Relaxed structures from a DFT study of W at the Σ13 (431)[-111] symmetric tilt grain boundary in bcc Mo

They can include metastable forms and reference structures, such as a clean host or a free molecule. Learned potentials proposed many of the starting structures, and made any amorphous part.

A bicrystal and its third vector (Mo159W), relaxed in r2SCAN:
160
Lattice="10.9146 0 0.0009 -4.5478 9.2756 0.0007 0.002 0.0028 25.2099" pbc="T T T"
Mo 1.442 1.669 0.619
Mo 4.171 1.669 0.618
Mo 6.899 1.669 0.618
Mo 9.628 1.669 0.619
Mo -2.058 4.206 0.894
Mo 0.671 4.206 0.896
Mo 3.4 4.206 0.895
Mo 6.128 4.206 0.896
Mo -2.87 6.835 1.716
Mo -0.141 6.835 1.716
Mo 2.588 6.835 1.717
Mo 5.316 6.835 1.717
Mo -3.893 9.242 2.325
Mo -1.164 9.242 2.325
Mo 1.565 9.242 2.325
Mo 4.293 9.242 2.325
Mo -0.269 2.519 2.944
Mo 2.459 2.519 2.945
Mo 5.188 2.519 2.945
Mo 7.917 2.519 2.944
Mo -1.122 4.976 3.456
Mo 1.606 4.975 3.456
Mo 4.335 4.975 3.456
Mo 7.063 4.975 3.456
Mo -2.054 7.479 4.16
Mo 0.674 7.479 4.159
Mo 3.403 7.479 4.161
Mo 6.132 7.479 4.161
Mo 1.579 0.707 4.773
Mo 4.308 0.707 4.773
Mo 7.037 0.708 4.772
Mo 9.765 0.708 4.773
Mo 0.657 3.21 5.378
Mo 3.386 3.21 5.379
Mo 6.115 3.21 5.379
Mo 8.844 3.211 5.378
Mo -0.219 5.697 5.967
Mo 2.509 5.697 5.967
Mo 5.238 5.697 5.968
Mo 7.967 5.698 5.968
Mo -3.886 8.21 6.638
Mo -1.158 8.21 6.637
Mo 1.571 8.211 6.638
Mo 4.299 8.211 6.64
Mo -0.214 1.423 7.226
Mo 2.513 1.422 7.228
Mo 5.243 1.421 7.229
Mo 7.97 1.422 7.228
Mo -1.138 3.926 7.832
Mo 1.591 3.926 7.833
Mo 4.319 3.925 7.833
Mo 7.049 3.927 7.833
Mo -2.051 6.43 8.446
Mo 0.678 6.429 8.447
Mo 3.406 6.429 8.446
Mo 6.136 6.428 8.446
Mo -2.983 8.933 9.149
Mo -0.255 8.933 9.149
Mo 5.207 8.932 9.149
W 2.476 8.931 9.15
Mo 0.711 2.114 9.662
Mo 3.438 2.115 9.662
Mo 6.166 2.121 9.662
Mo 8.896 2.113 9.662
Mo -0.214 4.665 10.281
Mo 2.516 4.665 10.282
Mo 5.244 4.667 10.283
Mo 7.973 4.667 10.282
Mo -1.236 7.073 10.89
Mo 1.494 7.068 10.893
Mo 4.22 7.074 10.891
Mo 6.951 7.073 10.89
Mo 2.498 0.427 11.71
Mo 5.23 0.426 11.707
Mo 7.951 0.422 11.699
Mo 10.687 0.427 11.711
Mo -1.002 2.962 11.988
Mo 1.728 2.964 11.989
Mo 4.457 2.963 11.99
Mo 7.185 2.965 11.99
Mo -3.273 7.606 13.223
Mo -0.545 7.606 13.224
Mo 2.185 7.607 13.226
Mo 4.914 7.608 13.224
Mo 0.228 5.07 13.496
Mo 2.957 5.069 13.498
Mo 5.685 5.07 13.498
Mo 8.414 5.069 13.497
Mo 1.04 2.44 14.324
Mo 3.768 2.44 14.323
Mo 6.497 2.441 14.324
Mo 9.226 2.44 14.324
Mo 2.063 0.033 14.932
Mo 4.792 0.034 14.931
Mo 7.522 0.034 14.932
Mo 10.25 0.033 14.932
Mo -1.56 6.756 15.549
Mo 1.169 6.756 15.549
Mo 3.898 6.756 15.55
Mo 6.626 6.755 15.55
Mo -0.707 4.3 16.06
Mo 2.021 4.3 16.061
Mo 4.75 4.3 16.062
Mo 7.478 4.3 16.062
Mo 0.225 1.796 16.767
Mo 2.954 1.796 16.767
Mo 5.682 1.796 16.767
Mo 8.411 1.797 16.767
Mo -3.408 8.568 17.378
Mo -0.68 8.568 17.378
Mo 2.049 8.568 17.379
Mo 4.778 8.568 17.379
Mo -2.486 6.065 17.983
Mo 0.242 6.065 17.983
Mo 2.971 6.065 17.984
Mo 5.7 6.065 17.984
Mo -1.61 3.578 18.572
Mo 1.119 3.578 18.573
Mo 3.847 3.578 18.573
Mo 6.576 3.578 18.573
Mo 2.057 1.064 19.244
Mo 4.786 1.064 19.244
Mo 7.515 1.064 19.244
Mo 10.243 1.064 19.244
Mo -1.614 7.853 19.832
Mo 1.115 7.853 19.833
Mo 3.843 7.853 19.833
Mo 6.572 7.853 19.833
Mo 2.037 5.35 20.438
Mo 7.494 5.35 20.438
Mo -0.692 5.35 20.437
Mo 4.765 5.35 20.438
Mo 0.222 2.846 21.05
Mo 2.951 2.846 21.051
Mo 5.68 2.846 21.051
Mo 8.408 2.846 21.051
Mo 1.155 0.343 21.756
Mo 3.883 0.343 21.756
Mo 6.612 0.343 21.756
Mo 9.341 0.343 21.756
Mo -2.54 7.162 22.266
Mo 0.188 7.162 22.266
Mo 2.917 7.162 22.267
Mo 5.646 7.162 22.267
Mo -1.616 4.609 22.885
Mo 1.112 4.609 22.886
Mo 3.841 4.609 22.886
Mo 6.57 4.609 22.886
Mo -0.593 2.202 23.493
Mo 2.136 2.202 23.494
Mo 4.865 2.202 23.494
Mo 7.593 2.202 23.494
Mo -4.328 8.849 24.316
Mo -1.6 8.848 24.316
Mo 1.129 8.849 24.317
Mo 3.858 8.848 24.317
Mo -0.828 6.312 24.592
Mo 1.901 6.311 24.593
Mo 4.629 6.312 24.593
Mo 7.358 6.311 24.593

A bicrystal and its third vector (Mo39W), relaxed in r2SCAN:
40
Lattice="2.7287 0 0.0002 0.9096 9.2756 0.0022 0.002 0.0057 25.211" pbc="T T T"
Mo 1.445 1.666 0.618
Mo 0.674 4.205 0.893
Mo 2.588 6.835 1.716
Mo 1.565 9.241 2.325
Mo 2.461 2.518 2.942
Mo 1.606 4.976 3.454
Mo 3.403 7.478 4.159
Mo 1.58 0.708 4.771
Mo 0.659 3.21 5.376
Mo 2.509 5.696 5.966
Mo 1.572 8.209 6.637
Mo 2.515 1.421 7.228
Mo 1.591 3.925 7.831
Mo 0.68 6.428 8.447
W 2.482 8.929 9.148
Mo 0.705 2.121 9.662
Mo 2.514 4.664 10.284
Mo 1.494 7.068 10.897
Mo 2.496 0.424 11.695
Mo 1.725 2.966 11.991
Mo 2.186 7.621 13.228
Mo 2.958 5.081 13.493
Mo 1.043 2.451 14.326
Mo 2.067 0.045 14.934
Mo 1.172 6.766 15.549
Mo 2.025 4.31 16.061
Mo 0.229 1.808 16.768
Mo 2.052 8.578 17.38
Mo 2.974 6.076 17.983
Mo 1.123 3.59 18.573
Mo 2.06 1.076 19.245
Mo 1.119 7.864 19.834
Mo 2.041 5.362 20.438
Mo 2.954 2.857 21.052
Mo 1.157 0.355 21.756
Mo 2.922 7.173 22.267
Mo 1.116 4.619 22.886
Mo 2.138 2.214 23.496
Mo 1.134 8.858 24.313
Mo 1.905 6.319 24.592
